Relaxed structures from a DFT study of CH2C(CH2)NH adsorbed on Ni/Si-terminated NiSi(010) (axes b < a < c)

They can include metastable forms and reference structures, such as a clean host or a free molecule. Learned potentials proposed many of the starting structures, and made any amorphous part.

A slab (C3H5NNi40Si40), relaxed in rev-vdW-DF2 with the first 32 atoms held:
89
Lattice="11.2008 0 0 -5.6004 10.3126 0 0 0 22.5" pbc="T T F"
Ni 1.742 0.04 6
Ni 7.342 0.04 6
Si -0.473 0.931 6
Si 5.128 0.931 6
Ni 1.058 2.618 6
Ni 6.659 2.618 6
Si 3.273 3.509 6
Si 8.873 3.509 6
Ni 1.742 5.196 6
Ni 7.343 5.196 6
Si -0.473 6.087 6
Si 5.128 6.087 6
Ni 1.058 7.774 6
Ni 6.659 7.774 6
Si -2.328 8.666 6
Si 3.273 8.666 6
Si 2.328 1.647 7.682
Si 7.928 1.647 7.682
Ni -1.058 2.538 7.682
Ni 4.542 2.538 7.682
Si 0.473 4.225 7.682
Si 6.073 4.225 7.682
Ni -1.742 5.117 7.682
Ni 3.858 5.117 7.682
Si -3.273 6.803 7.682
Si 2.328 6.803 7.682
Ni -1.058 7.695 7.682
Ni 4.542 7.695 7.682
Si 0.473 9.382 7.682
Si 6.073 9.382 7.682
Ni -1.742 10.273 7.682
Ni 3.858 10.273 7.682
Si -0.439 0.939 9.329
Ni 6.641 2.634 9.348
Si 8.832 3.512 9.316
Si -0.44 6.104 9.31
Ni 1.06 7.793 9.348
Ni 6.637 7.776 9.332
Si -2.35 8.677 9.334
Si 3.25 8.681 9.337
Ni 1.754 0.057 9.359
Ni 7.326 0.067 9.402
Si 5.125 0.951 9.355
Ni 1.093 2.634 9.393
Si 3.304 3.509 9.38
Ni 1.771 5.195 9.357
Ni 7.318 5.199 9.371
Si 5.121 6.054 9.372
Ni -1.065 2.557 10.942
Ni -1.744 5.146 10.928
Si 0.42 4.267 10.988
Si -3.276 6.821 11.002
Si 2.356 6.774 11.024
Ni -1.088 7.689 10.982
Ni 4.529 7.686 10.987
Si 0.43 9.362 11.04
Si 6.034 9.373 10.999
Ni -1.724 10.272 11.026
Ni 3.869 10.298 10.982
Si 2.37 1.647 11.085
Si 7.948 1.726 11.059
Ni 4.53 2.52 11.11
Si 6.11 4.134 11.124
Ni 3.892 5.085 11.119
Ni 1.699 0.051 12.533
Ni 7.381 0.068 12.461
Ni 1.005 2.689 12.501
Ni 1.657 5.244 12.543
Ni 1.044 7.773 12.531
Si -0.406 0.925 12.607
Si 8.944 3.561 12.644
Ni 7.409 5.257 12.559
Si 5.263 6.11 12.616
Ni 6.662 7.831 12.557
Si -2.421 8.637 12.622
Si 3.181 8.631 12.613
Si 5.268 0.925 12.668
Si -0.485 6.06 12.674
Ni 6.829 2.679 12.802
Si 3.138 3.537 12.765
C 4.566 1.125 14.443
N 4.016 3.488 14.35
H 3.481 0.986 14.529
C 4.974 2.545 14.631
H 4.32 4.433 14.609
C 6.3 2.884 14.912
H 5.096 0.449 15.128
H 6.539 3.924 15.148
H 6.938 2.132 15.383

A slab (C3H5NNi40Si40), relaxed in rev-vdW-DF2 with the first 32 atoms held:
89
Lattice="11.2008 0 0 -5.6004 10.3126 0 0 0 22.5" pbc="T T F"
Ni 1.742 0.04 6
Ni 7.342 0.04 6
Si -0.473 0.931 6
Si 5.128 0.931 6
Ni 1.058 2.618 6
Ni 6.659 2.618 6
Si 3.273 3.509 6
Si 8.873 3.509 6
Ni 1.742 5.196 6
Ni 7.343 5.196 6
Si -0.473 6.087 6
Si 5.128 6.087 6
Ni 1.058 7.774 6
Ni 6.659 7.774 6
Si -2.328 8.666 6
Si 3.273 8.666 6
Si 2.328 1.647 7.682
Si 7.928 1.647 7.682
Ni -1.058 2.538 7.682
Ni 4.542 2.538 7.682
Si 0.473 4.225 7.682
Si 6.073 4.225 7.682
Ni -1.742 5.117 7.682
Ni 3.858 5.117 7.682
Si -3.273 6.803 7.682
Si 2.328 6.803 7.682
Ni -1.058 7.695 7.682
Ni 4.542 7.695 7.682
Si 0.473 9.382 7.682
Si 6.073 9.382 7.682
Ni -1.742 10.273 7.682
Ni 3.858 10.273 7.682
Si -0.407 0.959 9.282
Ni 1.089 2.645 9.345
Ni 6.622 2.623 9.348
Si 8.854 3.547 9.322
Si 5.147 6.07 9.337
Si 3.205 8.651 9.304
Ni 1.779 0.048 9.361
Ni 7.3 0.045 9.387
Si 5.096 0.915 9.388
Si 3.296 3.494 9.38
Ni 1.754 5.211 9.366
Ni 7.341 5.216 9.366
Si -0.464 6.104 9.351
Ni 1.037 7.787 9.357
Ni 6.679 7.779 9.386
Si -2.313 8.674 9.362
Ni 3.872 10.298 10.832
Si 7.984 1.706 10.946
Ni -1.06 2.569 10.935
Ni 4.507 7.683 10.91
Si 0.498 4.207 11.023
Si 6.024 4.194 11.023
Ni -1.702 5.137 11.035
Ni 3.852 5.112 11.012
Si 5.989 9.413 10.958
Si 2.342 1.614 11.062
Ni 4.518 2.481 11.141
Si -3.257 6.799 11.093
Si 2.318 6.857 11.101
Ni -1.091 7.702 11.06
Si 0.495 9.313 11.125
Ni -1.709 10.235 11.143
Ni 7.525 0.118 12.434
Ni 1.553 0.105 12.544
Ni 6.729 2.646 12.53
Ni 7.323 5.181 12.542
Si -0.236 6.107 12.528
Ni 6.514 7.827 12.475
Ni 0.999 2.614 12.556
Ni 1.798 5.202 12.565
Si 5.18 6.03 12.634
Si 3.38 8.705 12.631
Si 5.339 0.858 12.732
Si 10.607 0.921 12.653
Si 3.161 3.439 12.71
Si 8.853 3.47 12.666
Si -2.595 8.71 12.7
Ni 1.187 7.897 12.844
N -1.809 8.392 14.282
C 4.908 0.216 14.512
H -1.781 7.391 14.507
C -0.642 9.043 14.599
H 3.91 0.581 14.8
C 0.528 8.342 14.912
H 5.668 0.664 15.168
H 0.437 7.306 15.248
H 1.352 8.902 15.357

A slab (C3H5NNi40Si40), relaxed in rev-vdW-DF2 with the first 32 atoms held:
89
Lattice="11.2008 0 0 -5.6004 10.3126 0 0 0 22.5" pbc="T T F"
Ni 1.742 0.04 6
Ni 7.342 0.04 6
Si -0.473 0.931 6
Si 5.128 0.931 6
Ni 1.058 2.618 6
Ni 6.659 2.618 6
Si 3.273 3.509 6
Si 8.873 3.509 6
Ni 1.742 5.196 6
Ni 7.343 5.196 6
Si -0.473 6.087 6
Si 5.128 6.087 6
Ni 1.058 7.774 6
Ni 6.659 7.774 6
Si -2.328 8.666 6
Si 3.273 8.666 6
Si 2.328 1.647 7.682
Si 7.928 1.647 7.682
Ni -1.058 2.538 7.682
Ni 4.542 2.538 7.682
Si 0.473 4.225 7.682
Si 6.073 4.225 7.682
Ni -1.742 5.117 7.682
Ni 3.858 5.117 7.682
Si -3.273 6.803 7.682
Si 2.328 6.803 7.682
Ni -1.058 7.695 7.682
Ni 4.542 7.695 7.682
Si 0.473 9.382 7.682
Si 6.073 9.382 7.682
Ni -1.742 10.273 7.682
Ni 3.858 10.273 7.682
Si -0.455 0.918 9.337
Si 5.139 0.942 9.349
Si 8.805 3.497 9.31
Si -0.417 6.118 9.29
Ni 1.083 7.8 9.342
Ni 6.628 7.782 9.348
Si -2.337 8.698 9.327
Ni 1.745 0.056 9.359
Ni 7.352 0.057 9.369
Ni 1.074 2.622 9.376
Ni 6.634 2.631 9.357
Si 3.288 3.519 9.363
Ni 1.776 5.205 9.361
Ni 7.301 5.202 9.398
Si 5.1 6.072 9.389
Si 3.29 8.659 9.373
Ni -1.098 2.526 10.92
Ni -1.734 5.146 10.856
Si 0.392 4.245 10.955
Si -3.217 6.871 10.956
Ni -1.061 7.718 10.964
Si 0.499 9.356 11.027
Si 6.032 9.369 11.019
Ni -1.7 10.288 11.034
Ni 3.854 10.276 11.014
Si 2.348 1.64 11.073
Si 7.911 1.697 11.103
Ni 4.518 2.531 11.06
Si 6.075 4.153 11.126
Ni 3.899 5.088 11.15
Si 2.353 6.783 11.051
Ni 4.523 7.663 11.116
Ni 7.467 5.282 12.424
Ni 1.724 0.043 12.546
Ni 0.94 2.667 12.468
Ni 1.61 5.231 12.505
Ni 6.731 7.825 12.532
Ni 7.39 0.04 12.569
Si -0.42 0.888 12.639
Si 5.338 0.929 12.562
Si 8.969 3.572 12.622
Si -0.525 6.049 12.648
Ni 1.022 7.764 12.56
Si 3.075 3.502 12.685
Si -2.348 8.65 12.678
Si 3.178 8.605 12.71
Si 5.274 6.1 12.754
Ni 6.783 2.693 12.856
C 3.803 3.292 14.47
N 6.199 3.611 14.564
C 4.996 4.141 14.637
C 4.805 5.609 14.62
H 4.025 2.23 14.655
H 6.918 4.325 14.744
H 3.785 5.934 14.872
H 2.993 3.625 15.138
H 5.545 6.147 15.231

A slab (C3H5NNi40Si40), relaxed in rev-vdW-DF2 with the first 32 atoms held:
89
Lattice="11.2008 0 0 -5.6004 10.3126 0 0 0 22.5" pbc="T T F"
Ni 1.742 0.04 6
Ni 7.342 0.04 6
Si -0.473 0.931 6
Si 5.128 0.931 6
Ni 1.058 2.618 6
Ni 6.659 2.618 6
Si 3.273 3.509 6
Si 8.873 3.509 6
Ni 1.742 5.196 6
Ni 7.343 5.196 6
Si -0.473 6.087 6
Si 5.128 6.087 6
Ni 1.058 7.774 6
Ni 6.659 7.774 6
Si -2.328 8.666 6
Si 3.273 8.666 6
Si 2.328 1.647 7.682
Si 7.928 1.647 7.682
Ni -1.058 2.538 7.682
Ni 4.542 2.538 7.682
Si 0.473 4.225 7.682
Si 6.073 4.225 7.682
Ni -1.742 5.117 7.682
Ni 3.858 5.117 7.682
Si -3.273 6.803 7.682
Si 2.328 6.803 7.682
Ni -1.058 7.695 7.682
Ni 4.542 7.695 7.682
Si 0.473 9.382 7.682
Si 6.073 9.382 7.682
Ni -1.742 10.273 7.682
Ni 3.858 10.273 7.682
Ni 1.765 0.037 9.329
Ni 7.345 0.055 9.342
Si -0.454 0.947 9.341
Si 5.152 0.943 9.336
Si 3.237 3.512 9.33
Si 5.179 6.093 9.31
Si 3.246 8.684 9.31
Ni 1.044 2.639 9.371
Ni 6.679 2.645 9.399
Si 8.887 3.523 9.367
Ni 1.709 5.207 9.39
Ni 7.368 5.205 9.352
Si -0.504 6.089 9.382
Ni 1.032 7.779 9.351
Ni 6.685 7.785 9.361
Si -2.314 8.634 9.373
Ni 3.87 5.14 10.926
Ni 4.547 7.724 10.924
Si 2.365 1.626 11.001
Si 7.957 1.608 11.042
Ni 4.526 2.549 10.976
Si 6.042 4.287 11.046
Si 2.379 6.849 10.98
Si 0.449 9.356 11.018
Si 6.082 9.399 11.003
Ni -1.726 10.259 10.987
Ni 3.894 10.267 10.993
Ni -1.086 2.536 11.066
Si 0.42 4.237 11.09
Ni -1.738 5.105 11.118
Si -3.299 6.746 11.1
Ni -1.09 7.667 11.126
Ni 7.349 0.027 12.545
Ni 1.1 2.631 12.524
Ni 6.597 2.631 12.459
Ni 1.81 5.27 12.48
Ni 1.147 7.829 12.54
Ni 1.75 0.081 12.565
Si -0.368 0.898 12.636
Si 5.202 0.879 12.627
Si 3.205 3.501 12.6
Si 5.076 6.14 12.62
Ni 6.607 7.839 12.561
Si 8.696 3.476 12.673
Ni 7.215 5.259 12.736
Si 3.294 8.633 12.685
Si -2.435 8.675 12.664
Si -0.344 6.121 12.764
N -1.816 3.623 14.321
H -0.823 3.385 14.405
C -0.982 5.893 14.616
C -2.107 4.942 14.667
C 7.764 5.329 14.817
H -1.228 6.878 15.035
H 7.045 4.565 15.125
H -0.099 5.487 15.137
H 7.563 6.349 15.146

A slab (C3H5NNi40Si40), relaxed in rev-vdW-DF2 with the first 32 atoms held:
89
Lattice="11.2008 0 0 -5.6004 10.3126 0 0 0 22.5" pbc="T T F"
Ni 1.742 0.04 6
Ni 7.342 0.04 6
Si -0.473 0.931 6
Si 5.128 0.931 6
Ni 1.058 2.618 6
Ni 6.659 2.618 6
Si 3.273 3.509 6
Si 8.873 3.509 6
Ni 1.742 5.196 6
Ni 7.343 5.196 6
Si -0.473 6.087 6
Si 5.128 6.087 6
Ni 1.058 7.774 6
Ni 6.659 7.774 6
Si -2.328 8.666 6
Si 3.273 8.666 6
Si 2.328 1.647 7.682
Si 7.928 1.647 7.682
Ni -1.058 2.538 7.682
Ni 4.542 2.538 7.682
Si 0.473 4.225 7.682
Si 6.073 4.225 7.682
Ni -1.742 5.117 7.682
Ni 3.858 5.117 7.682
Si -3.273 6.803 7.682
Si 2.328 6.803 7.682
Ni -1.058 7.695 7.682
Ni 4.542 7.695 7.682
Si 0.473 9.382 7.682
Si 6.073 9.382 7.682
Ni -1.742 10.273 7.682
Ni 3.858 10.273 7.682
Si 5.2 0.929 9.289
Ni 1.02 2.622 9.345
Si 3.226 3.541 9.292
Ni 7.371 5.19 9.33
Si -0.454 6.095 9.343
Si 5.144 6.115 9.34
Si -2.373 8.656 9.315
Ni 1.708 0.049 9.375
Ni 7.379 0.051 9.351
Si 10.691 0.933 9.387
Ni 6.696 2.626 9.366
Si 8.893 3.464 9.386
Ni 1.731 5.22 9.367
Ni 1.08 7.807 9.402
Ni 6.645 7.796 9.37
Si 3.293 8.685 9.37
Si 2.387 1.692 10.949
Ni 4.541 2.563 10.857
Ni -1.733 10.288 10.861
Si 0.431 4.168 11.032
Si 6.061 4.252 10.982
Ni -1.738 5.086 11.008
Ni 3.885 5.129 10.978
Si -3.23 6.784 11.005
Ni -1.068 7.709 10.96
Si 2.363 6.805 11.059
Ni 4.519 7.719 11.068
Si 6.066 9.396 11.102
Si 0.439 9.473 11.054
Ni 3.898 10.264 11.145
Si 7.849 1.516 11.152
Ni -1.111 2.479 11.175
Ni 1.899 0.12 12.488
Ni 1.197 2.666 12.541
Ni 6.505 2.67 12.533
Ni 1.773 5.171 12.508
Ni 0.978 7.814 12.47
Ni 6.72 7.79 12.536
Si 8.683 3.491 12.638
Ni 7.324 5.237 12.556
Si -0.37 6.036 12.595
Si 5.221 6.072 12.621
Si -2.354 8.635 12.614
Si 4.91 0.993 12.652
Si 3.349 3.464 12.666
Si 3.067 8.692 12.683
Si -0.253 0.937 12.774
Ni 7.036 0.105 12.857
N 7.997 0.552 14.534
C 3.682 8.836 14.516
C 10.414 0.765 14.695
H 8.032 1.571 14.673
H 4.692 8.451 14.693
C 3.574 10.303 14.698
H -0.911 1.804 15.035
H 2.945 8.299 15.13
H 0.059 0.281 15.2
